Relaxed structures: I4/mmm TiAl3(001) on Fm-3m Ni(100)

2 cells of TiAl3(001) on 5 of Ni(100), with [1-10] along [01-3]; the film is strained by +1.7% and +1.7% in the plane and −0.7% along its normal. The learned potential PET-MAD placed the film on the substrate, for up to three pairs of terminations. DFT then relaxed up to 6 Å on each side of the interface, with the rest of the substrate held and the rest of the film rigid, and the same atoms of each slab alone.

The strained slab of I4/mmm TiAl3(001) alone (18 Al and 6 Ti atoms), relaxed in r2SCAN+rVV10:
24
Lattice="2.4529 4.9059 0 -4.9059 2.4529 0 0 0 24" pbc="T T F"
Al -3.073 1.847 6.746
Al 0.607 3.073 6.747
Ti -0.62 0.621 6.805
Ti -1.846 4.299 6.805
Al -1.233 2.46 8.889
Al -3.686 3.687 8.889
Al -0.007 4.913 8.889
Al -2.459 6.14 8.889
Al -0.62 0.62 10.974
Ti -3.073 1.847 11.036
Ti 0.607 3.073 11.036
Al -1.846 4.3 10.974
Al -1.232 2.46 13.129
Al -3.687 3.687 13.13
Al -0.008 4.914 13.13
Al -2.458 6.139 13.129
Al -3.073 1.848 15.196
Al 0.606 3.074 15.196
Ti -0.619 0.619 15.267
Ti -1.845 4.298 15.267
Al -1.233 2.462 17.274
Al -3.688 3.689 17.275
Al -0.008 4.916 17.275
Al -2.459 6.141 17.274

The interface (18 Al, 35 Ni and 6 Ti atoms), relaxed in r2SCAN+rVV10:
59
Lattice="2.4529 4.9059 0 -4.9059 2.4529 0 0 0 35.84" pbc="T T F"
Ni 0 0 6.504
Ni -2.453 2.453 6.504
Ni 0 2.453 6.504
Ni -2.453 4.906 6.504
Ni 0 4.906 6.504
Ni -1.226 1.226 8.239
Ni -3.679 3.679 8.239
Ni -1.226 3.679 8.239
Ni 1.227 3.679 8.239
Ni -1.226 6.132 8.239
Ni 0 0 9.973
Ni -2.453 2.453 9.973
Ni 0 2.453 9.973
Ni -2.453 4.906 9.973
Ni 0 4.906 9.973
Ni -1.226 1.226 11.707
Ni -3.679 3.679 11.707
Ni -1.226 3.679 11.707
Ni 1.227 3.679 11.707
Ni -1.226 6.132 11.707
Ni 0 0 13.414
Ni -2.453 2.447 13.442
Ni 0.005 2.453 13.442
Ni -2.459 4.905 13.442
Ni -0.001 4.911 13.442
Ni -1.192 1.214 15.155
Ni -3.692 3.644 15.155
Ni -1.227 3.679 15.15
Ni 1.238 3.715 15.155
Ni -1.263 6.144 15.155
Ni -2.43 2.411 16.841
Ni 0.041 2.476 16.842
Ni -2.496 4.882 16.84
Ni -0.025 4.948 16.841
Ni 2.451 4.905 17.17
Al -1.066 1.657 18.713
Al -3.251 3.517 18.712
Al 0.793 3.842 18.713
Al -1.392 5.701 18.713
Ti -1.231 3.679 20.788
Ti 2.45 4.905 20.788
Al 1.222 2.452 20.997
Al -0.003 6.131 20.996
Al -0.606 1.842 22.965
Al -3.067 3.054 22.965
Al 0.606 4.303 22.965
Al -1.855 5.516 22.965
Ti 1.223 2.452 25.048
Ti -0.003 6.131 25.048
Al -1.232 3.679 25.114
Al 2.447 4.906 25.114
Al -0.619 1.841 27.244
Al -3.072 3.066 27.244
Al 0.607 4.293 27.244
Al -1.845 5.52 27.244
Ti -1.233 3.678 29.273
Ti 2.447 4.904 29.273
Al 1.221 2.452 29.385
Al -0.005 6.132 29.385

The strained slab of I4/mmm TiAl3(001) alone (18 Al and 6 Ti atoms), relaxed in r2SCAN+rVV10:
24
Lattice="2.4529 4.9059 0 -4.9059 2.4529 0 0 0 24" pbc="T T F"
Al -0.621 1.837 6.735
Al -3.074 3.064 6.735
Al 0.605 4.29 6.735
Al -1.847 5.516 6.735
Ti -1.235 3.677 8.701
Ti 2.445 4.903 8.701
Al 1.218 2.45 8.822
Al -0.008 6.13 8.822
Al -0.622 1.836 10.853
Al -3.075 3.063 10.853
Al 0.605 4.29 10.853
Al -1.849 5.516 10.853
Ti 1.218 2.449 12.943
Ti -0.009 6.128 12.943
Al -1.237 3.676 13.008
Al 2.442 4.903 13.008
Al -0.624 1.838 15.139
Al -3.078 3.063 15.138
Al 0.602 4.29 15.138
Al -1.851 5.517 15.139
Ti -1.238 3.675 17.168
Ti 2.441 4.901 17.168
Al 1.216 2.449 17.279
Al -0.01 6.129 17.279
